Relaxed surfaces of Ag6GeSO8 (I41/amd)

Miller indices refer to the conventional cell with roughly a = 7.1 Å, c = 18.1 Å. A slab's termination, or an adsorbate's site, needn't be the most stable one. Unless it was free, the lattice is the bulk crystal's, which may come from another functional.

A (101) slab (24 Ag, 4 Ge, 32 O and 4 S atoms), relaxed in r2SCAN:
64
Lattice="6.981 0 0 -3.4905 9.793 0 0 0 27.478" pbc="T T F"
O 5.375 1.966 7.013
O 6.667 0.019 7.58
O 0.71 9.715 7.608
S 5.409 0.737 7.874
Ag 4.055 3.294 7.917
Ag 1.955 1.084 8.269
O 1.752 6.684 8.65
Ag 0.043 7.832 9.118
Ag 3.49 7.819 9.104
O 5.391 1.143 9.324
O 0.263 4.278 9.303
O 3.226 4.401 9.44
Ge 1.677 5.235 9.64
O -1.718 8.953 9.599
Ag -1.659 5.46 9.889
Ag 0.309 2.447 10.397
Ag 3.222 2.447 10.546
Ag 1.787 9.201 11.122
Ge -1.729 9.442 11.305
O 1.715 5.644 11.373
O 5.237 3.435 11.525
O 0.335 0.635 11.598
O 3.232 0.559 11.635
Ag -0.012 6.825 11.89
Ag 3.476 6.802 11.856
O -1.771 8.024 12.344
Ag 1.718 3.667 12.763
S 5.217 3.881 12.942
O -0.548 4.69 13.214
O 4.004 4.701 13.186
O 1.779 9.427 13.641
Ag 0.283 1.196 13.719
Ag 3.208 1.132 13.759
O 5.202 2.694 13.837
O 0.548 7.431 14.264
O 2.977 7.421 14.292
S 1.764 8.24 14.536
Ag -1.718 8.454 14.715
O 1.771 4.097 15.134
Ag 0.012 5.296 15.588
Ag 3.505 5.319 15.622
O 0.258 1.77 15.843
O 3.155 1.693 15.88
O 1.744 8.686 15.953
O -1.715 6.477 16.105
Ge 1.729 2.68 16.173
Ag 5.194 2.92 16.356
Ag -3.222 9.675 16.932
Ag -0.309 9.674 17.081
Ag 1.659 6.661 17.589
Ge -1.677 6.887 17.838
O 1.718 3.168 17.879
O 3.755 7.72 18.038
O 5.08 1.185 18.155
O -0.263 7.843 18.175
Ag -0.043 4.29 18.36
Ag 3.491 4.302 18.374
O -1.752 5.438 18.828
Ag 1.536 1.244 19.209
S 5.063 1.591 19.604
Ag 2.926 8.828 19.561
O 3.805 2.309 19.898
O -0.71 2.407 19.87
O 5.096 0.362 20.465

A (101) slab (24 Ag, 4 Ge, 32 O and 4 S atoms), relaxed in r2SCAN with the first 28 atoms held:
64
Lattice="6.981 0 0 -3.4905 9.793 0 0 0 28.2634" pbc="T T F"
S 5.236 3.923 11.47
O -0.529 4.721 11.774
O 4.02 4.721 11.774
Ag 0.281 1.164 12.285
Ag 3.209 1.164 12.285
O 5.236 2.692 12.302
O 1.745 9.429 12.269
O 0.529 7.4 12.796
O 2.961 7.4 12.796
S 1.745 8.198 13.1
Ag -1.745 8.494 13.213
O 1.745 4.124 13.723
Ag 0 5.338 14.179
Ag 3.491 5.338 14.179
O 0.288 1.754 14.378
O 3.202 1.754 14.378
O 1.745 8.562 14.541
O -1.745 6.548 14.647
Ge 1.745 2.679 14.731
Ag 5.236 2.976 14.844
Ag -3.209 9.713 15.546
Ag -0.281 9.713 15.546
Ag 1.745 6.657 16.249
O 1.745 3.085 16.446
Ge -1.745 6.954 16.362
O 5.236 1.071 16.552
O -0.288 7.879 16.715
O 3.779 7.879 16.715
O 1.745 6.783 7.262
Ag 0.002 7.844 7.739
Ag 3.488 7.844 7.739
O 0.26 4.384 7.918
O 3.23 4.384 7.918
O -1.745 8.984 8.075
Ge 1.745 5.258 8.199
Ag -1.745 5.39 8.31
Ag 0.322 2.58 9.078
Ag 3.169 2.58 9.078
Ag 1.745 9.148 9.817
Ge -1.745 9.515 9.765
O 1.745 5.708 9.938
O 5.236 3.538 10.04
O 0.278 0.658 10.093
O 3.212 0.658 10.093
Ag -0.031 6.826 10.43
Ag 3.522 6.826 10.43
O -1.745 8.115 10.844
Ag 1.745 3.74 11.352
Ag 0.055 4.327 16.981
Ag 3.436 4.327 16.981
O -1.745 5.477 17.31
Ag 1.745 1.184 17.803
S 5.236 1.478 17.996
O -0.516 2.247 18.29
O 4.006 2.247 18.29
O 1.745 7.137 18.704
Ag -0.119 8.696 18.742
Ag 3.61 8.696 18.742
O 5.236 0.259 18.874
O 0.531 5.166 19.424
O 2.96 5.166 19.424
Ag -1.745 5.444 19.686
S 1.745 6.001 19.721
O 1.745 6.542 21.055

A (100) slab (36 Ag, 6 Ge, 48 O and 6 S atoms), relaxed in r2SCAN:
96
Lattice="6.981 0 0 0 18.2996 0 0 0 24.8715" pbc="T T F"
Ag 0 0 7.531
O 1.735 1.157 7.477
O 5.246 17.142 7.477
Ag 3.491 0 7.575
O 5.37 6.194 7.574
O 1.611 12.106 7.574
Ag 4.02 4.673 7.944
Ag 2.961 13.627 7.944
S 5.509 6.992 8.842
O 6.823 7.657 8.808
O 0.158 10.643 8.808
S 1.472 11.307 8.842
Ge 1.668 2.221 8.899
O 3.207 3.078 8.947
O 0.251 3.219 8.914
O 4.391 7.961 8.925
O 2.59 10.338 8.925
O 6.73 15.081 8.914
O 3.774 15.222 8.947
Ge 5.313 16.079 8.899
Ag 2.121 6.778 8.988
Ag 4.86 11.521 8.988
Ag 5.301 1.96 9.053
Ag 1.68 16.34 9.053
O 5.427 6.076 10.031
O 1.554 12.223 10.031
O 1.737 1.254 10.392
O 5.244 17.046 10.392
Ag 0 0 10.484
Ag 3.491 0 10.461
Ag 0.326 4.544 10.626
Ag 6.655 13.756 10.626
Ag 3.216 4.551 10.701
Ag 3.765 13.749 10.701
Ag 0 9.15 10.911
O 1.75 7.867 11.006
Ag 3.491 9.15 10.988
O 5.231 10.433 11.006
O 5.204 3.216 11.225
O 1.777 15.083 11.225
O 3.983 1.507 12.436
O 6.411 1.501 12.436
S 5.199 2.36 12.436
Ag 1.702 2.604 12.436
O 0.366 5.787 12.436
O 3.267 5.903 12.436
Ge 1.774 6.843 12.436
Ag 5.317 7.127 12.436
Ag 1.664 11.172 12.436
Ge 5.207 11.456 12.436
O 3.714 12.397 12.436
O 6.615 12.513 12.436
Ag 5.279 15.696 12.436
S 1.782 15.94 12.436
O 0.57 16.799 12.436
O 2.998 16.793 12.436
O 5.204 3.216 13.647
O 1.777 15.083 13.647
O 1.75 7.867 13.865
Ag 3.491 9.15 13.883
O 5.231 10.433 13.865
Ag 0 9.15 13.96
Ag 0.326 4.544 14.245
Ag 3.216 4.551 14.171
Ag 3.765 13.749 14.171
Ag 6.655 13.756 14.245
Ag 0 0 14.388
Ag 3.491 0 14.411
O 1.737 1.254 14.479
O 5.244 17.046 14.479
O 5.427 6.076 14.841
O 1.554 12.223 14.841
Ag 5.301 1.96 15.819
Ag 1.68 16.34 15.819
O 3.207 3.078 15.925
Ag 2.121 6.778 15.884
O 4.391 7.961 15.946
O 2.59 10.338 15.946
Ag 4.86 11.521 15.884
O 3.774 15.222 15.925
Ge 1.668 2.221 15.972
O 0.251 3.219 15.957
S 5.509 6.992 16.029
S 1.472 11.307 16.029
O 6.73 15.081 15.957
Ge 5.313 16.079 15.972
O 6.823 7.657 16.063
O 0.158 10.643 16.063
Ag 4.02 4.673 16.927
Ag 2.961 13.627 16.927
Ag 0 0 17.341
Ag 3.491 0 17.296
O 5.37 6.194 17.298
O 1.611 12.106 17.298
O 1.735 1.157 17.395
O 5.246 17.142 17.395

A (112) slab (36 Ag, 6 Ge, 48 O and 6 S atoms), relaxed in r2SCAN:
96
Lattice="9.8726 0 0 0 10.3964 0 0 0 27.132" pbc="T T F"
Ag 8.588 5.072 7.689
Ag 6.221 10.27 7.689
O 7.127 3.311 7.811
O 7.682 8.51 7.811
O 0.342 3.349 7.933
O 4.594 8.547 7.933
Ag 8.334 1.687 8.337
Ag 6.475 6.885 8.337
Ag 3.961 1.369 8.491
Ag 0.975 6.567 8.491
O 2.194 4.74 8.649
O 2.742 9.938 8.649
O 9.544 0.06 8.826
O 5.265 5.259 8.826
S 1.265 3.647 9.056
S 3.672 8.845 9.056
Ge 6.209 3.833 9.208
Ge 8.6 9.031 9.208
O 2.07 2.453 9.402
O 2.866 7.651 9.402
O 5.149 2.569 9.816
O 9.66 7.768 9.816
Ag 6.366 0.782 10.314
O 0.485 4.055 10.261
Ag 8.443 5.98 10.314
O 4.451 9.253 10.261
Ag 1.011 0.475 10.465
Ag 3.925 5.674 10.465
O 7.281 4.169 10.595
O 7.528 9.368 10.595
Ag 8.683 2.367 11.239
Ag 6.126 7.565 11.239
Ag 3.664 2.927 11.585
Ag 1.272 8.125 11.585
O 2.253 1.057 12.172
O 2.684 6.255 12.172
Ag 6.005 4.726 12.283
Ag 8.804 9.925 12.283
O 5.253 1.062 12.421
O 9.556 6.26 12.421
Ag 1.455 4.507 12.605
Ag 3.481 9.705 12.605
O 0.211 2.8 13.143
O 4.726 7.999 13.143
O 6.985 2.58 13.196
O 7.824 7.778 13.196
Ge 1.232 1.427 13.566
S 6.129 1.427 13.566
Ge 3.705 6.625 13.566
S 8.679 6.625 13.566
O 6.985 0.274 13.936
O 7.824 5.473 13.936
O 0.211 0.054 13.989
O 4.726 5.252 13.989
Ag 3.481 3.546 14.527
Ag 1.455 8.744 14.527
O 5.253 1.792 14.711
O 9.556 6.991 14.711
Ag 8.804 3.326 14.849
Ag 6.005 8.525 14.849
O 2.253 1.798 14.96
O 2.684 6.996 14.96
Ag 1.272 5.126 15.547
Ag 3.664 10.324 15.547
Ag 8.683 0.487 15.893
Ag 6.126 5.686 15.893
O 7.528 3.883 16.537
O 7.281 9.081 16.537
Ag 1.011 2.379 16.667
Ag 3.925 7.577 16.667
Ag 6.366 2.072 16.818
Ag 8.443 7.27 16.818
O 4.451 3.998 16.871
O 0.485 9.196 16.871
O 5.149 0.285 17.316
O 9.66 5.483 17.316
O 2.07 0.401 17.73
O 2.866 5.599 17.73
Ge 8.6 4.22 17.924
Ge 6.209 9.418 17.924
S 3.672 4.406 18.076
S 1.265 9.604 18.076
O 9.544 2.794 18.306
O 5.265 7.992 18.306
O 2.742 3.313 18.483
O 2.194 8.511 18.483
Ag 3.961 1.485 18.641
Ag 0.975 6.683 18.641
Ag 8.334 1.167 18.795
Ag 6.475 6.366 18.795
O 4.594 4.704 19.199
O 0.342 9.902 19.199
O 7.682 4.741 19.321
O 7.127 9.939 19.321
Ag 6.221 2.981 19.443
Ag 8.588 8.179 19.443

A (213) slab (48 Ag, 8 Ge, 64 O and 8 S atoms), relaxed in r2SCAN with the first 50 atoms held:
128
Lattice="10.3964 0 0 2.3438 15.433 0 0 0 26.94" pbc="T T F"
Ag 2.174 1.784 11.312
Ag 3.346 9.5 11.312
Ag 5.174 7.109 11.403
Ge 6.625 14.783 11.547
O 3.938 3.589 11.579
Ag 7.561 4.251 11.67
O 5.265 13.671 11.676
O 0.444 2.83 12.113
Ag 8.544 12.25 12.119
Ge 9.48 1.718 12.242
O 12.167 12.912 12.209
Ag 10.931 9.392 12.386
Ag 2.363 7.001 12.477
Ag 3.535 14.717 12.477
O 5.441 5.01 12.842
O 9.137 7.607 12.758
S 4.282 4.086 12.937
O 8.119 2.584 12.951
Ag 6.389 1.271 13.06
O 10.64 5.729 13.052
Ag 5.733 11.761 13.081
O 7.008 15.384 13.158
O 9.862 0.342 13.273
O 3.899 10.2 13.295
O 9.097 10.59 13.41
O 3.122 4.813 13.516
Ag 7.372 9.271 13.508
Ag 10.373 14.214 13.487
S 9.48 6.455 13.631
O 5.642 7.957 13.617
O 8.32 5.531 13.726
O 4.625 2.934 13.81
Ag 1.002 3.54 14.091
Ag 2.174 11.257 14.091
Ag 2.831 1.149 14.182
Ge 4.282 8.823 14.326
O 3.938 13.062 14.359
Ag 7.561 13.724 14.45
O 2.921 7.712 14.455
Ag 6.2 6.291 14.898
O 10.841 12.303 14.892
O 9.823 6.953 14.989
Ge 9.48 11.191 15.021
Ag 8.587 3.433 15.165
Ag 10.416 1.041 15.256
Ag 11.587 8.758 15.256
O 6.793 1.647 15.537
O 5.441 14.484 15.621
O 8.119 12.057 15.73
S 4.282 13.56 15.716
O 10.897 3.793 6.994
O 2.179 2.048 7.152
O 6.19 6.612 7.777
S 1.069 2.774 7.855
O 11.278 7.047 7.885
Ag 9.722 5.707 7.997
Ag 7.975 7.988 7.99
O 8.048 4.431 8.126
O 10.429 1.752 8.237
Ag 4.563 7.596 8.63
Ag 3.135 0.976 8.675
O 6.213 9.528 8.651
Ge 6.607 5.226 8.762
O 5.313 4.069 8.974
O 1.61 3.371 9.132
Ag 8.521 2.773 9.34
Ge 1.505 7.533 9.414
O 2.905 8.604 9.384
Ag 9.457 9.912 9.565
Ag 3.603 5.12 9.657
Ag 2.851 15.414 9.666
Ag 4.364 12.943 9.782
O 7.645 11.061 9.87
S 6.498 10.105 9.986
O 11.646 13.707 9.966
Ag 5.805 2.334 10.348
O 2.529 11.666 10.252
O 7.02 5.886 10.39
Ag 8.836 7.066 10.438
O 10.65 8.353 10.374
O 1.941 6.164 10.49
O 5.327 10.864 10.493
O 3.997 0.77 10.552
O 9.012 1.124 10.648
Ag 10.489 4.669 10.629
O 10.585 11.693 10.837
S 11.831 12.495 10.812
Ag 9.694 15.219 10.761
O 8.023 13.95 10.89
O 6.831 9.025 10.956
Ag 6.397 10.765 15.816
Ag 3.257 5.903 15.911
O 4.703 9.429 15.935
O 1.383 4.43 16.05
O 9.803 9.794 16.039
O 10.694 15.244 15.958
Ag 4.929 3.565 16.117
O 3.104 2.288 16.247
O 6.774 4.69 16.254
Ag 8.028 8.315 16.273
O 3.129 14.313 16.274
S 7.217 0.586 16.497
O 4.611 12.416 16.601
O 8.419 15.025 16.701
Ag 10.071 5.518 16.804
Ag 2.899 10.614 16.889
Ag 11.795 13.009 16.912
Ag 4.258 0.724 17.052
Ge 1.792 3.071 17.127
O 0.423 1.977 17.208
O 1.609 7.273 17.199
Ag 5.15 7.772 17.243
Ag 9.209 12.927 17.607
O 8.411 6.567 17.661
O 7.532 1.166 17.818
Ge 7.14 5.393 17.873
Ag 10.726 10.667 18.045
Ag 9.22 3.054 18.051
O 3.097 8.765 18.415
O 5.669 6.151 18.503
S 1.901 7.883 18.544
Ag 5.807 2.688 18.572
Ag 3.97 4.927 18.57
O 2.316 3.644 18.696
O 7.592 4.052 18.919
O 11.131 8.664 18.998
Ag 10.999 5.06 19.322
O 2.185 6.78 19.499
